Relaxed crystal structures

PrRe2B2 (Fddd), relaxed in r2SCAN:
{"group": "Fddd", "origin": 2, "cell": {"a": 6.933, "b": 9.296, "c": 9.663}, "sites": [["Pr", "8a", 0.125, 0.125, 0.125], ["Re", "16g", 0.125, 0.125, 0.493], ["B", "16f", 0.125, 0.4242, 0.125]]}

Pr2Os3B5 (C2), relaxed in r2SCAN:
{"group": "C2", "cell": {"a": 6.249, "b": 9.825, "c": 5.452, "beta": 122.49}, "sites": [["Pr", "2a", 0, 0.125, 0], ["Pr", "2b", 0, 0.3596, 0.5], ["Os", "2a", 0, 0.4834, 0], ["Os", "2b", 0, -0.0066, 0.5], ["Os", "2b", 0, 0.7244, 0.5], ["B", "2a", 0, 0.7448, 0], ["B", "4c", 0.1914, 0.6193, 0.3496], ["B", "4c", 0.1703, 0.8569, 0.8732]]}

PrReOsB2 (F222), relaxed in r2SCAN:
{"group": "F222", "cell": {"a": 6.782, "b": 9.214, "c": 9.855}, "sites": [["Pr", "4a", 0, 0, 0], ["Pr", "4d", 0.75, 0.75, 0.75], ["Re", "8g", 0, 0, 0.3676], ["Os", "8h", 0.25, 0.25, 0.3868], ["B", "8f", 0, 0.3049, 0], ["B", "8i", 0.25, 0.4392, 0.25]]}

PrReOsB2 (Fdd2), relaxed in r2SCAN:
{"group": "Fdd2", "cell": {"a": 6.795, "b": 9.153, "c": 9.907}, "sites": [["Pr", "8a", 0, 0, 0], ["Re", "8a", 0, 0, 0.3637], ["Os", "8a", 0, 0, 0.6365], ["B", "16b", 0.003, 0.3105, 0.001]]}

PrOsIrB2 (Fdd2), relaxed in r2SCAN:
{"group": "Fdd2", "cell": {"a": 6.356, "b": 9.247, "c": 10.332}, "sites": [["Pr", "8a", 0, 0, 0], ["Os", "8a", 0, 0, 0.3643], ["Ir", "8a", 0, 0, 0.6329], ["B", "16b", -0.003, 0.3205, -0.0033]]}
